Relaxed surfaces of Rb2Zn2GeCdTe6 (C2/c)

Miller indices refer to the conventional cell with roughly a = 12.2 Å, b = 12.2 Å, c = 23.2 Å, beta = 97.5°. A slab's termination, or an adsorbate's site, needn't be the most stable one. Unless it was free, the lattice is the bulk crystal's, which may come from another functional.

A (001) slab (4 Cd, 4 Ge, 8 Rb, 24 Te and 8 Zn atoms), relaxed in r2SCAN:
48
Lattice="8.6995 0 0 -0.0124 8.6995 0 0 0 36.6801" pbc="T T F"
Te 0.172 1.154 7.9
Te 0.158 5.148 7.883
Rb 4.088 0.933 9.005
Rb 4.088 5.365 8.978
Ge 0.036 3.157 9.507
Cd 8.654 7.494 9.486
Te 6.48 3.157 10.922
Te 6.33 7.492 11.009
Te 2.13 3.162 11.13
Te 2.156 7.484 11.193
Zn 6.446 0.965 12.504
Zn 6.438 5.337 12.532
Zn 2.122 0.953 12.654
Zn 2.114 5.345 12.701
Te 4.329 0.83 14.059
Te 4.328 5.483 14.106
Te 8.598 0.943 14.151
Te 8.58 5.345 14.202
Cd 4.288 3.144 15.553
Ge 8.607 3.125 15.633
Rb 2.132 7.538 16.364
Rb 6.419 7.568 16.48
Te 1.948 3.096 17.204
Te 6.598 3.023 17.252
Te 4.147 7.738 19.428
Te 0.098 7.665 19.476
Rb 4.326 3.192 20.2
Rb 8.613 3.223 20.316
Ge 2.138 7.635 21.048
Cd 6.457 7.617 21.127
Te 2.159 1.118 22.529
Te 2.165 5.415 22.478
Te 6.429 1.231 22.621
Te 6.417 5.277 22.574
Zn 8.635 1.108 24.026
Zn 8.631 5.415 23.979
Zn 4.307 5.423 24.148
Zn 4.311 1.096 24.176
Te 8.589 3.276 25.488
Te 8.615 7.599 25.55
Te 4.415 3.269 25.671
Te 4.265 7.603 25.758
Cd 2.091 3.266 27.194
Ge 2.009 7.603 27.174
Rb 6.67 1.128 27.675
Rb 6.657 5.395 27.702
Te 1.886 0.907 28.78
Te 1.887 5.613 28.797

A (110) slab (8 Cd, 8 Ge, 16 Rb, 48 Te and 16 Zn atoms), relaxed in r2SCAN with the first 48 atoms held:
96
Lattice="8.6995 0 0 -2.058 23.0797 0 0 0 32.6865" pbc="T T F"
Te 1.11 4.193 12.476
Te 5.419 4.256 12.579
Zn 7.595 5.717 12.598
Zn 3.288 5.785 12.595
Te 0.991 10.34 12.83
Rb 5.512 9.478 12.944
Ge 5.587 14.146 13.349
Te -0.942 15.641 13.493
Te 3.353 15.553 13.492
Ge 5.538 20.189 13.842
Cd 1.195 20.129 13.868
Te -1.138 21.782 13.924
Te 3.521 21.805 13.869
Rb 3.301 1.677 14.308
Rb 7.583 1.77 14.336
Te 3.421 7.05 14.9
Te 7.48 6.975 14.895
Cd 1.08 8.487 15.006
Te 5.702 12.361 15.214
Rb 1.104 13.113 15.469
Zn -0.968 17.037 15.805
Zn 3.349 16.97 15.798
Te 5.518 18.581 15.941
Te 1.214 18.485 16.072
Te 5.415 3.818 16.615
Te 1.111 3.722 16.745
Zn 3.28 5.333 16.889
Zn 7.597 5.266 16.882
Rb 5.525 9.19 17.218
Te 0.927 9.942 17.472
Cd 5.549 13.816 17.681
Te -0.85 15.328 17.792
Te 3.208 15.253 17.786
Rb -0.954 20.533 18.351
Rb 3.328 20.625 18.379
Te 3.108 0.498 18.818
Te 7.767 0.521 18.762
Ge 1.091 2.114 18.844
Cd 5.435 2.174 18.818
Te 3.276 6.75 19.194
Te 7.571 6.662 19.194
Ge 1.043 8.156 19.337
Rb 1.118 12.825 19.743
Te 5.638 11.963 19.857
Zn 3.341 16.518 20.091
Zn -0.966 16.586 20.089
Te 1.21 18.047 20.107
Te 5.52 18.11 20.211
Te 5.448 4.735 7.772
Te 1.133 4.412 8.097
Te 1.051 10.404 8.533
Rb 5.982 10.273 8.573
Zn 7.629 5.641 8.813
Zn 3.301 5.699 8.842
Te 3.174 16.315 8.937
Te -0.742 16.253 8.954
Cd 5.55 15.177 9.492
Te 7.701 1.282 10.14
Cd 5.443 3.031 10.075
Rb -0.967 21.325 10.147
Rb 3.369 21.349 10.145
Te 3.198 1.254 10.21
Ge 1.104 2.782 10.234
Te 7.588 7.501 10.594
Te 3.343 7.586 10.593
Ge 1.088 9.021 10.618
Rb 1.277 13.584 10.598
Te 5.494 12.815 11.153
Zn -0.915 17.245 11.31
Zn 3.317 17.217 11.335
Te 1.209 18.812 11.446
Te 5.539 18.821 11.586
Te 1.091 3.482 21.101
Te 5.42 3.491 21.241
Zn 3.312 5.086 21.351
Zn 7.544 5.058 21.377
Te 1.135 9.487 21.533
Rb 5.352 8.719 22.088
Ge 5.541 13.282 22.069
Te 3.286 14.717 22.093
Te -0.959 14.801 22.092
Rb 3.26 0.954 22.542
Rb 7.596 0.978 22.54
Ge 5.525 19.521 22.452
Te -1.071 21.021 22.546
Te 3.431 21.049 22.476
Cd 1.186 19.272 22.612
Cd 1.079 7.126 23.195
Te 3.455 5.988 23.749
Te 7.371 6.05 23.733
Zn 3.328 16.604 23.844
Zn -1 16.662 23.873
Rb 0.647 12.03 24.113
Te 5.578 11.899 24.153
Te 5.496 17.891 24.59
Te 1.181 17.568 24.915

A (11-1) slab (8 Cd, 8 Ge, 16 Rb, 48 Te and 16 Zn atoms), relaxed in r2SCAN with the first 47 atoms held:
96
Lattice="8.6995 0 0 -2.0704 23.9269 0 0 0 31.8865" pbc="T T F"
Te 3.353 15.034 12.338
Te -0.942 15.116 12.307
Te 7.583 6.397 12.515
Te 3.289 6.479 12.483
Ge 5.587 13.671 12.714
Te 5.518 18.743 13.524
Te 0.991 9.935 13.609
Te 1.214 18.701 13.681
Ge 1.103 2.031 13.836
Cd 5.447 2.078 13.79
Rb 5.512 9.172 14.027
Zn 3.349 17.19 13.974
Zn -0.968 17.255 13.956
Te 7.779 0.517 14.336
Te 3.12 0.515 14.396
Zn 3.288 5.604 15.039
Zn 7.595 5.542 15.066
Te 5.702 12.682 15.1
Rb 1.104 13.475 15.064
Rb -0.954 21.435 15.064
Rb 3.328 21.531 15.056
Te 1.11 4.076 15.505
Te 5.419 4.173 15.579
Cd 1.08 8.995 16.308
Te 3.208 16.309 16.45
Te -0.85 16.381 16.428
Te 3.421 7.618 16.73
Te 7.48 7.546 16.752
Cd 5.549 14.932 16.871
Te 1.21 19.754 17.601
Te 5.52 19.851 17.675
Rb 3.301 2.395 18.123
Rb 7.583 2.492 18.116
Rb 5.525 10.451 18.115
Te 0.927 11.245 18.08
Zn 3.341 18.323 18.14
Zn -0.966 18.385 18.113
Te -1.15 23.41 18.843
Te 3.509 23.412 18.783
Zn 3.28 6.737 19.206
Zn 7.597 6.672 19.223
Rb 1.118 14.755 19.152
Ge 5.526 21.896 19.344
Cd 1.182 21.849 19.39
Te 5.415 5.226 19.498
Te 5.638 13.992 19.571
Te 1.111 5.184 19.655
Te 3.201 14.218 7.914
Te -0.826 14.256 7.883
Te 7.497 4.768 8.248
Te 3.472 4.88 8.243
Cd 1.109 6.199 8.588
Cd 5.55 13.261 8.907
Te 1.208 17.471 9.185
Te 5.527 17.605 9.267
Rb 5.585 7.772 9.434
Te 0.967 8.75 9.732
Zn -0.963 16.104 9.724
Zn 3.346 16.065 9.755
Rb 7.616 0.153 9.881
Rb 1.139 12.41 10.468
Rb 1.208 23.834 10.72
Zn 7.586 4.311 10.788
Zn 3.319 4.366 10.767
Te -1.149 21.162 10.84
Te 3.536 21.186 10.86
Cd 1.197 19.504 11.005
Ge 5.537 19.538 11.022
Te 5.431 2.815 11.139
Te 5.636 11.598 11.183
Te 1.118 2.829 11.32
Ge 1.056 7.833 12.129
Ge 1.055 10.358 20.493
Te 3.349 17.404 20.713
Te -0.961 17.496 20.658
Te 7.56 8.869 20.809
Te 3.316 8.951 20.772
Ge 5.583 16.022 21.179
Zn 3.548 19.648 21.986
Zn -1.146 19.708 21.99
Ge 1.111 4.302 22.131
Cd 5.427 4.555 22.196
Te 1.217 20.907 22.209
Te 1.031 12.116 22.288
Rb 3.503 23.747 22.363
Rb -1.063 23.707 22.477
Te 3.161 2.823 22.608
Rb 5.734 11.929 22.551
Te 7.729 2.893 22.669
Zn 7.611 7.4 22.914
Zn 3.297 7.462 22.866
Te 5.538 20.662 23.228
Rb 0.873 15.661 23.362
Te 5.686 15.415 23.622
Te 1.127 6.337 23.853
Te 5.432 6.71 24.107

A (11-1) slab (8 Cd, 8 Ge, 16 Rb, 48 Te and 16 Zn atoms), relaxed in r2SCAN with the first 47 atoms held:
96
Lattice="8.6995 0 0 -2.0704 23.9269 0 0 0 31.8865" pbc="T T F"
Te 3.353 15.034 12.338
Te -0.942 15.116 12.307
Te 7.583 6.397 12.515
Te 3.289 6.479 12.483
Ge 5.587 13.671 12.714
Te 5.518 18.743 13.524
Te 0.991 9.935 13.609
Te 1.214 18.701 13.681
Ge 1.103 2.031 13.836
Cd 5.447 2.078 13.79
Rb 5.512 9.172 14.027
Zn 3.349 17.19 13.974
Zn -0.968 17.255 13.956
Te 7.779 0.517 14.336
Te 3.12 0.515 14.396
Zn 3.288 5.604 15.039
Zn 7.595 5.542 15.066
Te 5.702 12.682 15.1
Rb 1.104 13.475 15.064
Rb -0.954 21.435 15.064
Rb 3.328 21.531 15.056
Te 1.11 4.076 15.505
Te 5.419 4.173 15.579
Cd 1.08 8.995 16.308
Te 3.208 16.309 16.45
Te -0.85 16.381 16.428
Te 3.421 7.618 16.73
Te 7.48 7.546 16.752
Cd 5.549 14.932 16.871
Te 1.21 19.754 17.601
Te 5.52 19.851 17.675
Rb 3.301 2.395 18.123
Rb 7.583 2.492 18.116
Rb 5.525 10.451 18.115
Te 0.927 11.245 18.08
Zn 3.341 18.323 18.14
Zn -0.966 18.385 18.113
Te -1.15 23.41 18.843
Te 3.509 23.412 18.783
Zn 3.28 6.737 19.206
Zn 7.597 6.672 19.223
Rb 1.118 14.755 19.152
Ge 5.526 21.896 19.344
Cd 1.182 21.849 19.39
Te 5.415 5.226 19.498
Te 5.638 13.992 19.571
Te 1.111 5.184 19.655
Te -0.87 14.297 7.865
Te 3.24 14.255 7.9
Te 7.515 4.725 8.244
Te 3.478 4.877 8.242
Cd 1.109 6.171 8.581
Cd 5.55 13.24 8.931
Te 1.207 17.474 9.202
Te 5.526 17.627 9.27
Rb 5.615 7.704 9.406
Te 0.952 8.735 9.725
Zn -0.974 16.119 9.735
Rb 7.619 0.196 9.795
Zn 3.356 16.079 9.767
Rb 1.125 12.396 10.44
Rb 1.21 23.86 10.706
Zn 7.588 4.308 10.785
Zn 3.322 4.366 10.76
Te -1.15 21.178 10.832
Te 3.54 21.204 10.855
Cd 1.199 19.527 11.007
Ge 5.537 19.558 11.027
Te 5.433 2.812 11.141
Te 5.643 11.592 11.191
Te 1.118 2.825 11.324
Ge 1.055 7.831 12.123
Ge 1.057 10.357 20.493
Te 3.348 17.403 20.711
Te -0.96 17.495 20.657
Te 7.561 8.87 20.809
Te 3.318 8.952 20.776
Ge 5.583 16.022 21.178
Zn 3.547 19.649 21.981
Zn -1.143 19.709 21.984
Ge 1.115 4.3 22.135
Cd 5.431 4.553 22.196
Te 1.218 20.908 22.209
Te 1.029 12.12 22.285
Rb 3.5 23.759 22.366
Rb -1.057 23.718 22.48
Te 3.171 2.821 22.615
Rb 5.747 11.924 22.552
Te 7.729 2.89 22.674
Zn 7.615 7.4 22.914
Zn 3.298 7.46 22.87
Te 5.539 20.668 23.213
Rb 0.873 15.656 23.366
Te 5.685 15.416 23.621
Te 1.129 6.34 23.858
Te 5.435 6.709 24.107

A (111) slab (8 Cd, 8 Ge, 16 Rb, 48 Te and 16 Zn atoms), relaxed in r2SCAN:
96
Lattice="8.6995 0 0 -2.0455 25.3813 0 0 0 32.3785" pbc="T T F"
Te 5.581 19.98 7.884
Rb 5.5 16.181 8.221
Te 7.429 13.12 9.196
Te 3.477 13.218 9.315
Te 5.414 9.619 9.786
Te 1.105 9.467 9.955
Te 1.251 25.238 10.037
Rb 1.088 2.922 10.125
Rb 5.435 3.1 10.327
Ge 5.611 20.17 10.337
Cd 1.064 13.827 10.368
Zn 3.358 23.777 10.493
Zn -0.914 23.858 10.487
Te 5.546 25.256 10.455
Zn 3.31 10.936 10.615
Zn 7.565 10.883 10.571
Te 7.758 5.755 10.92
Te 3.114 5.719 10.952
Te -0.875 21.43 11.205
Te 3.356 21.353 11.224
Ge 1.093 7.298 11.424
Cd 5.429 7.417 11.377
Te 5.738 17.891 11.552
Rb 1.148 18.436 12.116
Rb 5.559 14.235 12.234
Cd 3.268 0.269 12.936
Te 0.855 14.898 12.978
Ge 7.619 0.335 13.188
Te 7.569 11.286 13.327
Te 3.267 11.389 13.364
Te 1.005 1.834 13.665
Te 5.528 1.815 13.739
Zn -0.915 22.002 13.838
Zn 3.383 21.968 13.848
Te 1.097 7.628 14.053
Te 5.404 7.63 14.149
Ge 1.029 12.574 14.102
Cd 5.598 18.399 14.369
Te 1.242 23.385 14.49
Te 5.579 23.418 14.531
Zn 7.578 9.001 14.674
Zn 3.276 9.078 14.687
Rb 7.577 4.763 14.831
Rb 3.297 4.73 14.871
Te -0.791 19.736 15.091
Te 3.253 19.678 15.069
Te 5.705 15.93 15.763
Rb 1.182 16.74 16.116
Rb 5.484 12.329 16.262
Te 0.962 13.14 16.615
Te 7.457 9.333 17.288
Te 3.414 9.392 17.31
Rb -0.91 24.306 17.547
Rb 3.369 24.34 17.507
Zn 3.391 19.991 17.692
Zn -0.912 20.068 17.704
Te 1.087 5.652 17.847
Te 5.425 5.685 17.888
Cd 1.069 10.67 18.009
Te 1.262 21.439 18.23
Ge 5.638 16.496 18.277
Te 5.569 21.441 18.326
Zn 3.284 7.101 18.531
Zn 7.581 7.067 18.54
Te 3.184 1.874 18.639
Te 7.707 1.854 18.714
Te 3.399 17.68 19.015
Te -0.902 17.783 19.052
Ge 1.093 3.353 19.19
Cd 5.444 3.419 19.442
Te 5.811 14.171 19.4
Rb 1.107 14.834 20.144
Rb 5.518 10.634 20.262
Te 0.928 11.179 20.827
Cd 1.238 21.652 21.002
Ge 5.574 21.772 20.954
Te 7.541 7.639 21.173
Te 3.311 7.717 21.155
Te 3.552 23.351 21.426
Te -1.092 23.315 21.458
Zn 3.356 18.133 21.763
Zn -0.899 18.186 21.808
Te 1.121 3.814 21.924
Zn 7.58 5.212 21.891
Zn 3.308 5.292 21.885
Ge 1.056 8.899 22.041
Cd 5.602 15.242 22.011
Rb 3.277 0.588 22.051
Rb 7.624 0.766 22.253
Te 5.416 3.832 22.341
Te 5.562 19.603 22.424
Te 1.252 19.45 22.592
Te 3.189 15.852 23.063
Te -0.762 15.949 23.182
Rb 1.167 12.889 24.158
Te 1.086 9.09 24.495
